Relaxed structures from a DFT study of Sb on Si's site at the 90° Shockley partial in Si (Fd-3m)

They can include metastable forms and reference structures, such as a clean host or a free molecule. Learned potentials proposed many of the starting structures, and made any amorphous part.

The defect in the dipole's cell (SbSi575, charge +1), relaxed in r2SCAN:
576
Lattice="18.8433 -18.9121 -0.0004 21.0148 18.9121 -0.0003 0 0 15.3992" pbc="T T T"
Si 23.085 -12.99 0.045
Si 18.675 -12.2 0.042
Si 25.257 -12.157 0.035
Si 11.941 -9.816 0.035
Si 14.182 -9.032 0.001
Si 9.705 -5.781 0.049
Si 30.717 5.994 0.045
Si 26.251 9.067 0
Si 28.488 9.869 0.034
Si 15.17 12.167 0.035
Si 21.754 12.212 0.041
Si 17.345 12.995 0.045
Si 21.012 -16.151 0.106
Si 16.567 -15.347 0.097
Si 16.46 -12.988 0.051
Si 7.473 -6.645 0.054
Si 9.696 -3.366 0.069
Si 31.78 -2.883 0.127
Si 5.067 -2.745 0.112
Si 35.375 2.746 0.111
Si 8.648 2.899 0.128
Sb 30.709 3.369 0.087
Si 4.343 3.57 0.104
Si 32.989 6.702 0.053
Si 23.968 13.001 0.051
Si 17.25 15.345 0.103
Si 23.872 15.361 0.097
Si 19.424 16.158 0.106
Si 37.954 -0.396 0.199
Si 2.483 0.404 0.199
Si 4.74 -0.39 0.265
Si 35.695 0.391 0.265
Si 31.334 -0.601 0.538
Si 9.09 0.621 0.534
Si 29.059 -0.618 1.425
Si 11.36 0.63 1.422
Si 15.742 -0.394 1.687
Si 22.404 -0.388 1.75
Si 18.004 0.396 1.748
Si 24.664 0.4 1.692
Si 26.371 -5.926 1.839
Si 26.431 -3.587 1.799
Si 13.148 -3.468 1.823
Si 19.896 -3.541 1.823
Si 28.648 -2.904 1.782
Si 15.449 -2.738 1.816
Si 22.132 -2.737 1.812
Si 18.281 2.745 1.811
Si 24.936 2.748 1.826
Si 11.775 2.911 1.782
Si 13.99 3.597 1.799
Si 20.515 3.552 1.823
Si 14.052 5.935 1.839
Si 15.299 -9.831 1.932
Si 21.948 -9.843 1.916
Si 28.52 -9.797 1.861
Si 17.531 -9.051 1.918
Si 24.144 -9.037 1.905
Si 30.739 -6.789 1.857
Si 17.56 -6.688 1.874
Si 24.164 -6.693 1.862
Si 19.792 -5.899 1.864
Si 13.087 -5.848 1.88
Si 27.226 3.492 1.856
Si 20.626 5.91 1.863
Si 27.325 5.874 1.876
Si 16.258 6.703 1.862
Si 22.858 6.704 1.874
Si 9.686 6.799 1.857
Si 16.281 9.047 1.904
Si 22.895 9.067 1.917
Si 11.904 9.807 1.861
Si 18.477 9.852 1.916
Si 25.126 9.853 1.931
Si 17.703 -16.143 2.031
Si 19.899 -15.347 2.023
Si 13.1 -13.003 1.995
Si 19.789 -12.992 1.973
Si 15.329 -12.202 1.971
Si 21.987 -12.197 1.963
Si 10.816 -9.013 1.965
Si 10.828 -6.61 1.963
Si 32.917 -5.983 1.965
Si 6.316 -5.88 1.985
Si 32.861 -3.651 2.04
Si 6.245 -3.508 2.024
Si 34.997 -2.776 2.04
Si 8.466 -2.645 2.031
Si 5.44 2.77 2.039
Si 34.241 3.538 2.039
Si 7.568 3.662 2.04
Si 7.508 5.993 1.966
Si 29.575 6.666 1.994
Si 29.603 9.066 1.97
Si 18.443 12.205 1.964
Si 25.105 12.223 1.97
Si 20.64 13.002 1.973
Si 20.537 15.358 2.024
Si 22.733 16.153 2.03
Si 1.415 -0.399 2.118
Si 39.021 0.409 2.118
Si 34.645 -0.433 2.218
Si 5.806 0.424 2.213
Si 32.074 2.602 2.204
Si 8.086 -0.308 2.393
Si 32.362 0.26 2.423
Si 12.373 -0.302 3.417
Si 28.041 0.307 3.419
Si 25.746 -0.399 3.589
Si 14.667 0.407 3.587
Si 29.649 -3.753 3.734
Si 16.55 -3.537 3.747
Si 23.199 -3.531 3.739
Si 18.811 -2.75 3.744
Si 25.422 -2.743 3.716
Si 12.025 -2.643 3.74
Si 19.077 -0.399 3.68
Si 21.331 0.408 3.681
Si 28.392 2.646 3.743
Si 14.995 2.75 3.715
Si 21.594 2.76 3.747
Si 17.217 3.54 3.74
Si 10.773 3.759 3.732
Si 18.641 -9.839 3.848
Si 25.226 -9.825 3.834
Si 27.422 -9.051 3.788
Si 20.856 -9.047 3.836
Si 14.199 -6.662 3.809
Si 20.884 -6.689 3.793
Si 27.424 -6.732 3.769
Si 29.643 -6.058 3.77
Si 16.453 -5.899 3.794
Si 23.099 -5.887 3.782
Si 23.85 3.552 3.757
Si 17.322 5.896 3.782
Si 23.963 5.914 3.794
Si 10.779 6.064 3.77
Si 12.998 6.74 3.768
Si 19.536 6.7 3.793
Si 26.218 6.683 3.812
Si 13.002 9.059 3.788
Si 19.57 9.058 3.836
Si 15.198 9.834 3.834
Si 21.784 9.853 3.848
Si 16.463 -12.985 3.904
Si 23.084 -12.991 3.895
Si 18.677 -12.198 3.892
Si 25.257 -12.158 3.885
Si 11.932 -9.839 3.887
Si 14.172 -9.043 3.852
Si 7.472 -6.641 3.907
Si 9.705 -5.78 3.9
Si 9.696 -3.365 3.92
Si 30.726 5.806 3.905
Si 32.955 6.674 3.911
Si 26.252 9.064 3.851
Si 28.487 9.875 3.894
Si 15.17 12.167 3.885
Si 21.754 12.212 3.892
Si 17.344 12.996 3.896
Si 23.968 13.001 3.901
Si 23.872 15.36 3.947
Si 21.011 -16.151 3.957
Si 16.578 -15.344 3.954
Si 31.778 -2.904 3.984
Si 5.067 -2.745 3.962
Si 2.483 0.404 4.049
Si 35.389 2.755 3.982
Si 8.648 2.899 3.978
Si 30.719 3.388 3.964
Si 4.343 3.57 3.954
Si 17.249 15.347 3.958
Si 19.423 16.159 3.957
Si 4.74 -0.39 4.115
Si 37.955 -0.396 4.051
Si 35.699 0.397 4.12
Si 31.331 -0.633 4.406
Si 9.09 0.621 4.384
Si 29.057 -0.625 5.274
Si 11.359 0.63 5.272
Si 15.741 -0.394 5.537
Si 24.672 0.405 5.538
Si 26.429 -3.589 5.649
Si 28.644 -2.907 5.632
Si 22.41 -0.386 5.598
Si 18.002 0.396 5.598
Si 11.775 2.911 5.631
Si 13.989 3.597 5.648
Si 28.52 -9.798 5.711
Si 30.739 -6.79 5.707
Si 17.56 -6.689 5.724
Si 24.163 -6.694 5.712
Si 13.085 -5.85 5.729
Si 19.793 -5.899 5.713
Si 26.369 -5.927 5.689
Si 13.148 -3.47 5.673
Si 19.898 -3.54 5.672
Si 15.448 -2.739 5.666
Si 22.135 -2.735 5.661
Si 18.279 2.745 5.662
Si 24.967 2.75 5.665
Si 27.269 3.486 5.674
Si 20.512 3.552 5.675
Si 14.052 5.935 5.688
Si 20.627 5.91 5.714
Si 27.337 5.866 5.728
Si 16.257 6.704 5.711
Si 22.859 6.704 5.725
Si 9.686 6.798 5.707
Si 11.904 9.806 5.711
Si 13.098 -13.014 5.838
Si 19.79 -12.991 5.823
Si 15.324 -12.205 5.822
Si 21.987 -12.196 5.813
Si 15.297 -9.834 5.781
Si 21.948 -9.843 5.766
Si 17.529 -9.052 5.768
Si 10.814 -9.019 5.812
Si 24.144 -9.037 5.754
Si 10.827 -6.614 5.812
Si 32.919 -5.989 5.817
Si 6.316 -5.878 5.837
Si 7.508 5.993 5.816
Si 29.593 6.636 5.815
Si 16.281 9.047 5.754
Si 29.61 9.042 5.811
Si 22.895 9.066 5.767
Si 18.477 9.852 5.766
Si 25.126 9.852 5.781
Si 18.443 12.206 5.814
Si 25.106 12.222 5.82
Si 20.639 13.003 5.823
Si 17.709 -16.142 5.886
Si 19.902 -15.346 5.875
Si 32.863 -3.66 5.895
Si 6.245 -3.507 5.875
Si 34.989 -2.763 5.889
Si 8.466 -2.645 5.881
Si 31.967 2.655 5.902
Si 5.441 2.77 5.889
Si 34.188 3.526 5.878
Si 7.569 3.662 5.89
Si 20.537 15.358 5.874
Si 22.733 16.153 5.88
Si 1.415 -0.399 5.968
Si 39.023 0.41 5.969
Si 34.625 -0.416 6.065
Si 5.807 0.424 6.063
Si 8.086 -0.308 6.243
Si 32.344 0.315 6.251
Si 12.372 -0.302 7.266
Si 28.044 0.312 7.266
Si 25.749 -0.398 7.436
Si 14.665 0.407 7.436
Si 19.079 -0.399 7.529
Si 21.334 0.409 7.528
Si 27.423 -9.05 7.638
Si 20.884 -6.689 7.643
Si 27.425 -6.731 7.618
Si 29.644 -6.056 7.619
Si 16.453 -5.9 7.643
Si 23.099 -5.886 7.631
Si 29.65 -3.751 7.582
Si 16.55 -3.537 7.596
Si 23.2 -3.53 7.589
Si 18.812 -2.75 7.593
Si 25.422 -2.741 7.565
Si 12.024 -2.643 7.589
Si 14.993 2.75 7.565
Si 28.397 2.653 7.587
Si 21.604 2.76 7.592
Si 17.213 3.541 7.589
Si 23.866 3.55 7.595
Si 10.773 3.759 7.582
Si 17.321 5.897 7.631
Si 23.968 5.913 7.642
Si 10.779 6.063 7.62
Si 12.998 6.739 7.618
Si 19.535 6.7 7.642
Si 13.002 9.059 7.638
Si 23.085 -12.99 7.745
Si 18.676 -12.199 7.742
Si 25.257 -12.157 7.735
Si 11.932 -9.844 7.734
Si 18.64 -9.839 7.697
Si 25.226 -9.824 7.684
Si 14.171 -9.044 7.701
Si 20.855 -9.047 7.686
Si 14.198 -6.664 7.658
Si 9.705 -5.782 7.748
Si 30.721 5.8 7.748
Si 26.222 6.68 7.657
Si 19.57 9.058 7.686
Si 26.254 9.061 7.7
Si 15.199 9.831 7.685
Si 21.783 9.853 7.697
Si 28.492 9.863 7.734
Si 15.172 12.163 7.736
Si 21.754 12.213 7.741
Si 17.343 12.999 7.745
Si 21.016 -16.15 7.806
Si 16.563 -15.346 7.797
Si 16.461 -12.987 7.751
Si 7.475 -6.649 7.753
Si 9.695 -3.367 7.769
Si 31.777 -2.892 7.827
Si 5.067 -2.743 7.812
Si 35.368 2.757 7.813
Si 8.647 2.899 7.828
Si 30.725 3.384 7.772
Si 4.346 3.57 7.804
Si 32.951 6.669 7.754
Si 23.968 13.001 7.75
Si 17.245 15.351 7.804
Si 23.872 15.361 7.796
Si 19.421 16.161 7.806
Si 37.95 -0.394 7.899
Si 2.485 0.405 7.899
Si 4.741 -0.389 7.964
Si 35.693 0.401 7.964
Si 31.335 -0.615 8.236
Si 9.09 0.621 8.234
Si 29.062 -0.623 9.117
Si 11.359 0.63 9.122
Si 15.741 -0.394 9.385
Si 22.409 -0.386 9.446
Si 18.003 0.396 9.446
Si 24.671 0.404 9.384
Si 26.369 -5.926 9.538
Si 26.43 -3.588 9.497
Si 13.148 -3.47 9.522
Si 19.898 -3.54 9.521
Si 28.645 -2.904 9.48
Si 15.448 -2.739 9.514
Si 22.134 -2.735 9.51
Si 18.279 2.745 9.508
Si 24.967 2.749 9.513
Si 11.775 2.911 9.482
Si 27.268 3.485 9.515
Si 13.989 3.597 9.499
Si 20.513 3.552 9.518
Si 14.052 5.935 9.539
Si 15.297 -9.835 9.629
Si 21.948 -9.843 9.615
Si 28.52 -9.798 9.561
Si 17.529 -9.052 9.617
Si 24.144 -9.037 9.604
Si 30.739 -6.79 9.556
Si 17.56 -6.689 9.573
Si 24.164 -6.694 9.561
Si 13.085 -5.85 9.578
Si 19.793 -5.899 9.563
Si 20.627 5.91 9.562
Si 27.336 5.866 9.576
Si 16.257 6.703 9.562
Si 22.859 6.704 9.57
Si 9.686 6.798 9.557
Si 16.281 9.046 9.605
Si 22.895 9.067 9.615
Si 11.904 9.806 9.561
Si 18.477 9.853 9.615
Si 25.126 9.852 9.627
Si 17.707 -16.142 9.725
Si 19.901 -15.346 9.721
Si 13.098 -13.014 9.681
Si 19.79 -12.991 9.672
Si 15.324 -12.205 9.669
Si 21.987 -12.196 9.663
Si 10.814 -9.019 9.659
Si 10.828 -6.614 9.66
Si 32.918 -5.987 9.665
Si 6.316 -5.878 9.681
Si 32.86 -3.657 9.736
Si 6.245 -3.507 9.722
Si 34.989 -2.763 9.738
Si 8.466 -2.644 9.73
Si 31.967 2.654 9.714
Si 5.441 2.77 9.74
Si 34.187 3.526 9.721
Si 7.569 3.662 9.741
Si 7.508 5.993 9.666
Si 29.593 6.635 9.657
Si 29.61 9.041 9.659
Si 18.443 12.206 9.662
Si 25.106 12.223 9.668
Si 20.639 13.003 9.672
Si 20.537 15.358 9.722
Si 22.733 16.153 9.729
Si 1.415 -0.399 9.816
Si 39.023 0.41 9.815
Si 34.625 -0.416 9.911
Si 5.807 0.424 9.913
Si 8.086 -0.308 10.093
Si 32.344 0.316 10.092
Si 12.373 -0.301 11.116
Si 28.04 0.306 11.109
Si 25.745 -0.4 11.283
Si 14.667 0.407 11.286
Si 29.648 -3.755 11.43
Si 16.55 -3.537 11.445
Si 23.199 -3.531 11.438
Si 18.811 -2.75 11.442
Si 25.421 -2.743 11.414
Si 12.025 -2.643 11.438
Si 19.077 -0.399 11.377
Si 21.331 0.408 11.376
Si 28.391 2.646 11.429
Si 14.995 2.75 11.415
Si 21.594 2.76 11.438
Si 17.217 3.54 11.438
Si 23.85 3.552 11.433
Si 10.773 3.759 11.433
Si 18.641 -9.839 11.546
Si 25.225 -9.825 11.534
Si 27.422 -9.051 11.488
Si 14.172 -9.043 11.549
Si 20.855 -9.047 11.535
Si 14.199 -6.662 11.507
Si 20.884 -6.689 11.492
Si 27.423 -6.732 11.467
Si 29.643 -6.059 11.469
Si 16.453 -5.899 11.492
Si 23.099 -5.887 11.481
Si 17.322 5.896 11.481
Si 23.963 5.914 11.491
Si 10.779 6.064 11.47
Si 12.998 6.74 11.468
Si 19.536 6.7 11.491
Si 26.217 6.685 11.5
Si 13.002 9.06 11.488
Si 19.57 9.058 11.535
Si 26.251 9.065 11.548
Si 15.198 9.834 11.535
Si 21.784 9.853 11.546
Si 16.575 -15.345 11.641
Si 16.463 -12.986 11.598
Si 23.084 -12.991 11.594
Si 18.677 -12.198 11.591
Si 25.257 -12.158 11.585
Si 11.933 -9.84 11.582
Si 7.473 -6.641 11.6
Si 9.705 -5.78 11.596
Si 9.696 -3.365 11.618
Si 35.385 2.756 11.646
Si 30.722 3.386 11.582
Si 30.726 5.805 11.59
Si 32.955 6.674 11.597
Si 28.487 9.875 11.574
Si 15.17 12.167 11.585
Si 21.754 12.213 11.59
Si 17.344 12.997 11.593
Si 23.968 13.001 11.599
Si 17.248 15.348 11.649
Si 23.872 15.361 11.646
Si 21.011 -16.151 11.656
Si 31.776 -2.901 11.672
Si 5.067 -2.745 11.661
Si 37.954 -0.395 11.746
Si 2.483 0.404 11.748
Si 8.648 2.899 11.678
Si 4.343 3.57 11.654
Si 19.423 16.159 11.655
Si 4.74 -0.389 11.814
Si 35.699 0.399 11.808
Si 31.332 -0.625 12.074
Si 9.09 0.621 12.084
Si 29.058 -0.629 12.959
Si 11.36 0.63 12.971
Si 15.742 -0.394 13.235
Si 24.665 0.401 13.23
Si 26.428 -3.59 13.347
Si 28.645 -2.909 13.329
Si 22.404 -0.388 13.295
Si 18.004 0.396 13.297
Si 11.776 2.911 13.331
Si 27.225 3.498 13.326
Si 13.99 3.597 13.348
Si 28.52 -9.797 13.411
Si 30.739 -6.789 13.406
Si 17.56 -6.688 13.422
Si 24.163 -6.695 13.411
Si 19.792 -5.9 13.412
Si 26.369 -5.928 13.388
Si 13.087 -5.848 13.427
Si 13.149 -3.468 13.371
Si 19.896 -3.541 13.371
Si 15.449 -2.738 13.364
Si 22.132 -2.737 13.359
Si 32.055 2.593 13.436
Si 18.28 2.745 13.36
Si 24.936 2.749 13.353
Si 20.515 3.552 13.37
Si 14.052 5.935 13.388
Si 20.626 5.91 13.412
Si 27.324 5.877 13.426
Si 16.258 6.703 13.411
Si 22.858 6.704 13.421
Si 9.686 6.799 13.407
Si 11.904 9.807 13.411
Si 13.099 -13.006 13.525
Si 19.789 -12.992 13.522
Si 15.328 -12.203 13.519
Si 21.986 -12.197 13.513
Si 15.298 -9.832 13.479
Si 21.948 -9.843 13.465
Si 17.53 -9.051 13.466
Si 10.817 -9.013 13.506
Si 24.144 -9.038 13.454
Si 10.828 -6.609 13.51
Si 32.917 -5.983 13.516
Si 6.316 -5.88 13.533
Si 7.508 5.993 13.516
Si 29.576 6.668 13.475
Si 16.281 9.047 13.454
Si 22.895 9.067 13.466
Si 29.604 9.067 13.5
Si 18.477 9.852 13.465
Si 25.126 9.853 13.478
Si 18.443 12.205 13.512
Si 25.105 12.223 13.519
Si 20.64 13.003 13.522
Si 17.703 -16.143 13.578
Si 19.898 -15.347 13.573
Si 32.861 -3.651 13.588
Si 6.245 -3.508 13.573
Si 34.996 -2.772 13.586
Si 8.466 -2.645 13.58
Si 5.44 2.77 13.589
Si 34.229 3.534 13.561
Si 7.568 3.662 13.59
Si 20.537 15.358 13.572
Si 22.733 16.153 13.579
Si 1.414 -0.399 13.667
Si 39.021 0.409 13.666
Si 34.644 -0.427 13.757
Si 5.806 0.424 13.763
Si 8.086 -0.308 13.943
Si 32.362 0.277 13.93
Si 12.373 -0.302 14.966
Si 28.011 0.255 14.958
Si 25.717 -0.418 15.137
Si 14.667 0.407 15.136
Si 19.079 -0.398 15.228
Si 21.334 0.409 15.228
Si 27.423 -9.049 15.338
Si 20.881 -6.692 15.343
Si 27.426 -6.728 15.318
Si 29.646 -6.053 15.319
Si 16.457 -5.895 15.343
Si 23.095 -5.892 15.331
Si 29.653 -3.746 15.282
Si 16.552 -3.534 15.296
Si 23.19 -3.538 15.289
Si 25.411 -2.758 15.265
Si 18.813 -2.749 15.292
Si 12.025 -2.643 15.289
Si 28.178 2.595 15.276
Si 14.995 2.75 15.265
Si 21.598 2.76 15.292
Si 17.217 3.54 15.289
Si 23.857 3.553 15.295
Si 10.773 3.759 15.282
Si 17.322 5.896 15.331
Si 23.961 5.915 15.342
Si 10.779 6.064 15.32
Si 12.998 6.739 15.318
Si 19.536 6.7 15.342
Si 13.002 9.059 15.338
Si 18.639 -9.841 15.397
Si 25.227 -9.823 15.384
Si 20.854 -9.049 15.385
Si 14.202 -6.654 15.358
Si 26.213 6.686 15.356
Si 19.57 9.058 15.385
Si 15.198 9.833 15.384
Si 21.784 9.853 15.396
